Relaxed structures: CuInCl4

In CuInCl4, every In atom was replaced by Al, Sc or Y. Each began in the structure of CuInCl4, and the atoms and the lattice relaxed within its symmetry.

CuInCl4 (I-4), relaxed in PBEsol (our DFT code) (doubtful: two programs disagree under PBEsol):
{"group": "I-4", "cell": {"a": 5.535, "c": 10.643}, "sites": [["Cl", "8g", 0.2404, 0.241, 0.8795], ["Cu", "2a", 0, 0, 0], ["In", "2d", 0, 0.5, 0.75]]}

CuInCl4 (I-4), relaxed in LDA (GPAW):
{"group": "I-4", "cell": {"a": 5.135, "c": 10.6}, "sites": [["Cl", "8g", 0.2289, 0.2594, 0.38], ["Cu", "2a", 0, 0, 0], ["In", "2d", 0, 0.5, 0.75]]}

CuInCl4 (I-4), relaxed in vdW-DF3-opt2 (Quantum ESPRESSO):
{"group": "I-4", "cell": {"a": 5.263, "c": 10.857}, "sites": [["Cl", "8g", 0.2322, 0.2578, 0.379], ["Cu", "2a", 0, 0, 0], ["In", "2d", 0, 0.5, 0.75]]}

CuInCl4 (I-4), relaxed in r2SCAN+D3(BJ)+SOC (our DFT code):
{"group": "I-4", "cell": {"a": 5.309, "c": 10.834}, "sites": [["Cl", "8g", 0.2398, 0.257, 0.3785], ["Cu", "2a", 0, 0, 0], ["In", "2d", 0, 0.5, 0.75]]}

CuInCl4 (I-4), relaxed in HSE06 (VASP) (doubtful: it relaxed to a cell whose proportions differ from the given one's by over 8%):
{"group": "I-4", "cell": {"a": 5.826, "c": 10.656}, "sites": [["Cl", "8g", 0.224, 0.2495, 0.8775], ["Cu", "2a", 0, 0, 0], ["In", "2d", 0, 0.5, 0.75]]}

CuInCl4 (I-4), relaxed in vdW-DF-cx (SIESTA):
{"group": "I-4", "cell": {"a": 5.303, "c": 10.802}, "sites": [["Cl", "8g", 0.2289, 0.2579, 0.3792], ["Cu", "2a", 0, 0, 0], ["In", "2d", 0, 0.5, 0.75]]}

CuAlCl4 (I-4), relaxed in LDA (GPAW):
{"group": "I-4", "cell": {"a": 5.126, "c": 9.876}, "sites": [["Al", "2d", 0, 0.5, 0.75], ["Cl", "8g", 0.2347, 0.7531, 0.6268], ["Cu", "2a", 0, 0, 0]]}

CuAlCl4 (I-4), relaxed in vdW-DF3-opt2 (Quantum ESPRESSO):
{"group": "I-4", "cell": {"a": 5.243, "c": 10.093}, "sites": [["Al", "2d", 0, 0.5, 0.75], ["Cl", "8g", 0.2317, 0.7498, 0.6283], ["Cu", "2a", 0, 0, 0]]}

CuAlCl4 (I-4), relaxed in r2SCAN+D3(BJ)+SOC (our DFT code):
{"group": "I-4", "cell": {"a": 5.298, "c": 10.053}, "sites": [["Al", "2d", 0, 0.5, 0.75], ["Cl", "8g", 0.231, 0.7417, 0.6284], ["Cu", "2a", 0, 0, 0]]}

CuAlCl4 (I-4), relaxed in HSE06 (VASP):
{"group": "I-4", "cell": {"a": 5.723, "c": 9.993}, "sites": [["Al", "2d", 0, 0.5, 0.75], ["Cl", "8g", 0.2117, 0.2732, 0.8714], ["Cu", "2a", 0, 0, 0]]}

CuAlCl4 (I-4), relaxed in vdW-DF-cx (SIESTA):
{"group": "I-4", "cell": {"a": 5.264, "c": 9.958}, "sites": [["Al", "2d", 0, 0.5, 0.75], ["Cl", "8g", 0.2316, 0.7572, 0.6277], ["Cu", "2a", 0, 0, 0]]}

CuScCl4 (I-4), relaxed in PBEsol (our DFT code) (doubtful: two programs disagree under PBEsol):
{"group": "I-4", "cell": {"a": 5.54, "c": 10.324}, "sites": [["Cl", "8g", 0.2392, 0.2443, 0.8779], ["Cu", "2a", 0, 0, 0], ["Sc", "2d", 0, 0.5, 0.75]]}

CuScCl4 (I-4), relaxed in LDA (GPAW):
{"group": "I-4", "cell": {"a": 5.183, "c": 10.22}, "sites": [["Cl", "8g", 0.2327, 0.2563, 0.3783], ["Cu", "2a", 0, 0, 0], ["Sc", "2d", 0, 0.5, 0.75]]}

CuScCl4 (I-4), relaxed in vdW-DF3-opt2 (Quantum ESPRESSO):
{"group": "I-4", "cell": {"a": 5.314, "c": 10.481}, "sites": [["Cl", "8g", 0.2371, 0.2537, 0.3774], ["Cu", "2a", 0, 0, 0], ["Sc", "2d", 0, 0.5, 0.75]]}

CuScCl4 (I-4), relaxed in r2SCAN+D3(BJ)+SOC (our DFT code):
{"group": "I-4", "cell": {"a": 5.35, "c": 10.549}, "sites": [["Cl", "8g", 0.2437, 0.2548, 0.3775], ["Cu", "2a", 0, 0, 0], ["Sc", "2d", 0, 0.5, 0.75]]}

CuScCl4 (I-4), relaxed in HSE06 (VASP):
{"group": "I-4", "cell": {"a": 5.819, "c": 10.575}, "sites": [["Cl", "8g", 0.2209, 0.2503, 0.876], ["Cu", "2a", 0, 0, 0], ["Sc", "2d", 0, 0.5, 0.75]]}

CuScCl4 (I-4), relaxed in vdW-DF-cx (SIESTA):
{"group": "I-4", "cell": {"a": 5.334, "c": 10.407}, "sites": [["Cl", "8g", 0.2344, 0.2521, 0.3765], ["Cu", "2a", 0, 0, 0], ["Sc", "2d", 0, 0.5, 0.75]]}

CuYCl4 (I-4), relaxed in r2SCAN (our DFT code) (doubtful: two programs disagree under PBEsol):
{"group": "I-4", "cell": {"a": 5.613, "c": 10.769}, "sites": [["Cl", "8g", 0.229, 0.7447, 0.1186], ["Cu", "2a", 0, 0, 0], ["Y", "2d", 0, 0.5, 0.75]]}

CuYCl4 (I-4), relaxed in PBEsol (our DFT code) (doubtful: two programs disagree under PBEsol):
{"group": "I-4", "cell": {"a": 5.724, "c": 10.129}, "sites": [["Cl", "8g", 0.2274, 0.7482, 0.1182], ["Cu", "2a", 0, 0, 0], ["Y", "2d", 0, 0.5, 0.75]]}

CuYCl4 (I-4), relaxed in vdW-DF3-opt2 (Quantum ESPRESSO):
{"group": "I-4", "cell": {"a": 5.466, "c": 10.476}, "sites": [["Cl", "8g", 0.2257, 0.2704, 0.3821], ["Cu", "2a", 0, 0, 0], ["Y", "2d", 0, 0.5, 0.75]]}

CuYCl4 (I-4), relaxed in r2SCAN+D3(BJ)+SOC (our DFT code):
{"group": "I-4", "cell": {"a": 5.489, "c": 10.656}, "sites": [["Cl", "8g", 0.2286, 0.7329, 0.118], ["Cu", "2a", 0, 0, 0], ["Y", "2d", 0, 0.5, 0.75]]}

CuYCl4 (I-4), relaxed in HSE06 (VASP):
{"group": "I-4", "cell": {"a": 5.884, "c": 10.868}, "sites": [["Cl", "8g", 0.2331, 0.2345, 0.8798], ["Cu", "2a", 0, 0, 0], ["Y", "2d", 0, 0.5, 0.75]]}

CuScCl4 (I-4), held on the lattice of CuInCl4, relaxed in r2SCAN (our DFT code) (doubtful: two programs disagree under PBEsol):
{"group": "I-4", "cell": {"a": 5.464, "c": 10.841}, "sites": [["Cl", "8g", 0.2419, 0.2454, 0.8769], ["Cu", "2a", 0, 0, 0], ["Sc", "2d", 0, 0.5, 0.75]]}

CuScCl4 (I-4), held on the lattice of CuInCl4, relaxed in PBEsol (our DFT code) (doubtful: two programs disagree under PBEsol):
{"group": "I-4", "cell": {"a": 5.535, "c": 10.642}, "sites": [["Cl", "8g", 0.2333, 0.244, 0.8774], ["Cu", "2a", 0, 0, 0], ["Sc", "2d", 0, 0.5, 0.75]]}

CuScCl4 (I-4), held on the lattice of CuInCl4, relaxed in LDA (GPAW):
{"group": "I-4", "cell": {"a": 5.136, "c": 10.597}, "sites": [["Cl", "8g", 0.2359, 0.2559, 0.3783], ["Cu", "2a", 0, 0, 0], ["Sc", "2d", 0, 0.5, 0.75]]}

CuScCl4 (I-4), held on the lattice of CuInCl4, relaxed in vdW-DF3-opt2 (Quantum ESPRESSO):
{"group": "I-4", "cell": {"a": 5.261, "c": 10.859}, "sites": [["Cl", "8g", 0.2396, 0.2539, 0.3771], ["Cu", "2a", 0, 0, 0], ["Sc", "2d", 0, 0.5, 0.75]]}

CuScCl4 (I-4), held on the lattice of CuInCl4, relaxed in r2SCAN+D3(BJ)+SOC (our DFT code):
{"group": "I-4", "cell": {"a": 5.309, "c": 10.833}, "sites": [["Cl", "8g", 0.2452, 0.7455, 0.1228], ["Cu", "2a", 0, 0, 0], ["Sc", "2d", 0, 0.5, 0.75]]}

CuScCl4 (I-4), held on the lattice of CuInCl4, relaxed in HSE06 (VASP) (doubtful: it relaxed to a cell whose proportions differ from the given one's by over 8%):
{"group": "I-4", "cell": {"a": 5.869, "c": 10.609}, "sites": [["Cl", "8g", 0.2162, 0.2502, 0.8758], ["Cu", "2a", 0, 0, 0], ["Sc", "2d", 0, 0.5, 0.75]]}

CuScCl4 (I-4), held on the lattice of CuInCl4, relaxed in vdW-DF-cx (SIESTA):
{"group": "I-4", "cell": {"a": 5.301, "c": 10.805}, "sites": [["Cl", "8g", 0.2387, 0.2522, 0.3762], ["Cu", "2a", 0, 0, 0], ["Sc", "2d", 0, 0.5, 0.75]]}
